Relaxed surfaces of YRhC (P42/mmc)

Miller indices refer to the conventional cell with roughly a = 3.9 Å, c = 6.7 Å. A slab's termination, or an adsorbate's site, needn't be the most stable one. Unless it was free, the lattice is the bulk crystal's, which may come from another functional.

A (001) slab (8 C, 8 Rh and 8 Y atoms), relaxed in r2SCAN with the first 8 atoms held:
24
Lattice="3.8176 0 0 0 7.6352 0 0 0 28.8612" pbc="T T F"
Y 0 0 12.735
Y 0 3.818 12.735
C 0 1.909 14.431
Rh 1.909 1.909 14.431
C 0 5.726 14.431
Rh 1.909 5.726 14.431
Y 0 0 16.126
Y 0 3.818 16.126
C 0 1.909 7.821
Rh 1.909 1.909 8.046
Y 0 0.041 9.381
Y 0 3.777 9.381
Rh 1.909 1.909 10.923
Rh 1.909 5.726 10.913
C 1.909 3.825 11.018
C 1.909 7.628 11.018
C 1.909 0.007 17.844
C 1.909 3.811 17.844
Rh 1.909 1.909 17.948
Rh 1.909 5.726 17.938
Y 0 3.858 19.48
Y 0 7.594 19.48
Rh 1.909 5.726 20.815
C 0 5.726 21.04

A (001) slab (4 C, 4 Rh and 4 Y atoms), relaxed in r2SCAN with the first 6 atoms held:
12
Lattice="3.8176 0 0 0 3.8176 0 0 0 27.1661" pbc="T T F"
Y 0 0 11.04
C 1.909 0 12.735
Rh 1.909 1.909 12.735
Y 0 0 14.431
C 0 1.909 16.126
Rh 1.909 1.909 16.126
Y 0 0 7.75
Rh 1.909 1.909 9.16
C 0 1.909 9.252
Y 0 0 17.828
Rh 1.909 1.909 19.109
C 1.909 0 19.324

A (102) slab (20 C, 20 Rh and 20 Y atoms), relaxed in r2SCAN with the first 14 atoms held:
60
Lattice="3.8176 0 0 0 20.4228 0 0 0 27.9749" pbc="T T F"
C 1.909 4.502 12.72
C 1.909 14.714 12.72
Y 0 0.522 13.987
Rh 1.909 3.075 13.987
Y 0 5.628 13.987
C 0 8.181 13.987
Rh 1.909 8.181 13.987
Y 0 10.734 13.987
Rh 1.909 13.287 13.987
Y 0 15.84 13.987
C 0 18.392 13.987
Rh 1.909 18.392 13.987
C 1.909 1.648 15.255
C 1.909 11.859 15.255
C 1.909 0.016 7.903
Y 0 1.189 8.748
Y 0 6.088 8.922
C 0 3.664 9.03
Y 0 11.191 8.992
C 0 13.711 8.999
Y 0 16.195 9.005
Rh 1.909 19.167 9.129
Rh 1.909 3.754 9.183
Rh 1.909 13.78 9.161
Rh 1.909 9.044 9.444
C 1.909 7.24 9.972
C 1.909 17.466 10.058
Rh 1.909 0.642 11.265
Rh 1.909 5.805 11.291
Rh 1.909 15.938 11.261
C 0 0.719 11.369
Rh 1.909 10.957 11.4
Y 0 18.58 11.449
Y 0 3.256 11.522
Y 0 8.391 11.498
C 0 10.979 11.481
Y 0 13.48 11.525
Y 0 2.882 16.449
C 0 5.383 16.494
Y 0 7.971 16.477
Y 0 13.106 16.452
Y 0 18.205 16.526
Rh 1.909 5.405 16.575
C 0 15.643 16.606
Rh 1.909 0.424 16.714
Rh 1.909 10.557 16.684
Rh 1.909 15.72 16.709
C 1.909 19.319 17.917
C 1.909 9.122 18.003
Rh 1.909 7.318 18.531
Rh 1.909 2.582 18.814
Rh 1.909 12.608 18.792
Rh 1.909 17.618 18.846
C 0 12.698 18.945
Y 0 0.167 18.97
C 0 2.651 18.975
Y 0 5.171 18.983
Y 0 10.274 19.053
Y 0 15.173 19.227
C 1.909 16.345 20.071

A (101) slab (10 C, 10 Rh and 10 Y atoms), relaxed in r2SCAN with the first 12 atoms held:
30
Lattice="3.8176 0 0 0 7.7814 0 0 0 31.1013" pbc="T T F"
C 0 0.145 12.64
Rh 1.909 0.145 12.64
C 1.909 4.036 12.64
Y 0 5.513 13.472
Rh 1.909 3.099 14.303
Y 0 0.686 15.135
C 1.909 2.163 15.966
C 0 6.053 15.966
Rh 1.909 6.053 15.966
Y 0 3.64 16.798
Rh 1.909 1.226 17.63
Y 0 6.594 18.461
Rh 1.909 7.242 8.137
Y 0 4.22 8.603
C 1.909 5.762 9.18
C 0 1.912 9.336
Rh 1.909 1.961 9.382
Y 0 7.302 10.208
Rh 1.909 4.824 10.862
Y 0 2.52 11.848
C 1.909 0.25 19.277
C 0 4.264 19.361
Rh 1.909 4.327 19.405
Y 0 1.833 19.999
Rh 1.909 7.078 20.911
Y 0 4.712 21.911
Rh 1.909 2.187 22.345
C 0 2.286 22.46
C 1.909 6.316 22.739
Y 0 7.768 23.219

A (113) slab (24 C, 24 Rh and 24 Y atoms), relaxed in r2SCAN with the first 26 atoms held:
72
Lattice="10.7978 0 0 2.6995 10.5622 0 0 0 25.6978" pbc="T T F"
Y 2.699 9.687 11.116
Y 8.098 9.687 11.116
C 4.049 1.248 11.549
C 9.448 1.248 11.549
Rh 2.699 6.529 11.549
Rh 8.098 6.529 11.549
Y 2.699 3.371 11.982
Y 8.098 3.371 11.982
Rh 2.699 0.213 12.416
Rh 8.098 0.213 12.416
C 4.049 5.495 12.416
C 9.448 5.495 12.416
Y 5.399 7.618 12.849
Y 10.798 7.618 12.849
Rh 5.399 4.46 13.282
Rh 10.798 4.46 13.282
C 4.049 9.741 13.282
C 9.448 9.741 13.282
Y 5.399 1.302 13.715
Y 10.798 1.302 13.715
C 1.35 3.425 14.149
C 6.749 3.425 14.149
Rh 2.699 8.706 14.149
Rh 8.098 8.706 14.149
Y 2.699 5.548 14.582
Y 8.098 5.548 14.582
Y 10.953 3.337 7.783
C 9.687 5.237 8.235
Y 2.099 7.639 8.425
Rh 5.567 0.422 8.541
Rh 0.208 0.329 8.58
Y 8.261 7.159 8.632
C 3.917 9.327 8.765
C 9.245 9.482 8.837
Rh 8.349 4.118 9.09
C 3.9 6.357 9.217
Rh 2.719 4.781 9.282
Y 2.741 1.021 9.445
Y 8.219 0.983 9.357
Rh 4.946 7.929 9.557
C 6.912 3.091 9.707
C 1.524 3.343 9.755
Rh 10.589 8.605 9.849
Y 5.578 5.083 10.327
Y 10.842 5.408 10.357
Rh 10.836 2.249 10.548
C 6.626 7.418 10.528
Rh 5.476 2.145 10.562
C 12.049 7.629 10.715
C 6.643 7.586 14.968
Rh 2.714 2.409 15.157
Rh 8.176 2.549 15.159
C 12.032 7.827 15.176
Y 5.435 9.81 15.33
Y 10.994 10.172 15.374
Rh 5.215 6.555 15.841
C 4.191 1.311 15.93
C 9.633 1.622 16
Rh 10.337 7.327 16.126
Y 5.467 3.575 16.276
Y 10.886 3.76 16.311
Rh 8.103 10.461 16.421
C 9.294 8.903 16.457
Rh 0.276 0.59 16.602
C 3.905 5.727 16.942
C 9.313 5.956 16.928
Rh 2.848 4.222 17.119
Rh 8.325 4.427 17.124
Y 2.891 8.05 17.064
Y 7.482 7.614 17.26
C 4.289 9.967 17.448
Y 2.887 1.26 17.941

A (103) slab (24 C, 24 Rh and 24 Y atoms), relaxed in r2SCAN with the first 26 atoms held:
72
Lattice="3.8176 0 0 0 26.619 0 0 0 26.9694" pbc="T T F"
Rh 1.909 5.097 11.54
Rh 1.909 18.406 11.54
Y 0 7.603 12.026
Y 0 20.913 12.026
C 1.909 3.454 12.512
C 0 10.109 12.512
Rh 1.909 10.109 12.512
C 1.909 16.764 12.512
C 0 23.419 12.512
Rh 1.909 23.419 12.512
Y 0 12.615 12.998
Y 0 25.925 12.998
Rh 1.909 1.812 13.485
Rh 1.909 15.121 13.485
Y 0 4.318 13.971
Y 0 17.628 13.971
C 1.909 0.169 14.457
C 0 6.824 14.457
Rh 1.909 6.824 14.457
C 1.909 13.479 14.457
C 0 20.134 14.457
Rh 1.909 20.134 14.457
Y 0 9.33 14.943
Y 0 22.64 14.943
Rh 1.909 11.836 15.43
Rh 1.909 25.146 15.43
Y 0 0.821 8.24
Rh 1.909 25.135 8.222
Y 0 14.314 8.285
C 1.909 23.311 8.508
C 0 3.27 8.724
C 0 16.643 8.74
C 1.909 10.037 8.809
Rh 1.909 3.284 8.881
Rh 1.909 16.578 8.855
Y 0 5.723 9.222
Y 0 19.075 9.2
Rh 1.909 21.779 9.526
Rh 1.909 8.444 9.602
Y 0 10.846 10.023
Y 0 24.085 10.067
Rh 1.909 0.041 10.504
C 1.909 6.73 10.5
C 0 13.371 10.511
Rh 1.909 13.427 10.46
C 1.909 20.05 10.471
C 0 0.058 10.592
Y 0 2.528 11.132
Y 0 15.861 11.153
Y 0 1.072 15.816
Y 0 14.406 15.837
C 0 16.875 16.378
Rh 1.909 3.506 16.509
C 0 3.563 16.458
C 1.909 10.203 16.47
Rh 1.909 16.893 16.465
C 1.909 23.502 16.499
Y 0 6.087 16.946
Y 0 19.467 16.903
Rh 1.909 8.489 17.368
Rh 1.909 21.773 17.444
Y 0 11.21 17.748
Y 0 24.477 17.77
Rh 1.909 0.355 18.114
Rh 1.909 13.649 18.088
C 0 0.29 18.229
C 1.909 6.896 18.161
C 0 13.664 18.245
C 1.909 20.241 18.461
Y 0 2.619 18.684
Y 0 16.112 18.729
Rh 1.909 18.417 18.747
